Relaxed structures: P63/mmc Er(10-10) on P-6m2 WC(10-10)

3 cells of Er(10-10) on 7 of WC(10-10), with [1-21-3] along [2-423]; the film is strained by +0.9% and −3.3% in the plane and +0.8% along its normal. The learned potential PET-MAD placed the film on the substrate, for up to three pairs of terminations. DFT then relaxed up to 6 Å on each side of the interface, with the rest of the substrate held and the rest of the film rigid, and the same atoms of each slab alone.

The strained slab of P63/mmc Er(10-10) alone (Er24), relaxed in r2SCAN+rVV10:
24
Lattice="2.8329 5.8098 0 -8.4986 2.9049 0 0 0 24" pbc="T T F"
Er -5.3 2.873 6.899
Er 1.31 2.873 6.899
Er -0.578 5.778 6.899
Er -1.995 2.873 8.04
Er -3.884 5.778 8.04
Er 2.726 5.778 8.04
Er -6.244 4.326 9.882
Er 0.366 4.326 9.882
Er -1.523 7.231 9.882
Er -1.051 1.421 11.021
Er -2.939 4.326 11.021
Er -4.828 7.231 11.021
Er -5.3 2.874 13.07
Er 1.31 2.874 13.07
Er -0.579 5.779 13.07
Er -1.995 2.874 14.213
Er -3.884 5.778 14.213
Er 2.727 5.778 14.213
Er -6.247 4.327 16.179
Er 0.363 4.327 16.179
Er -1.526 7.232 16.179
Er -1.05 1.418 17.361
Er -2.938 4.323 17.361
Er -4.827 7.228 17.361
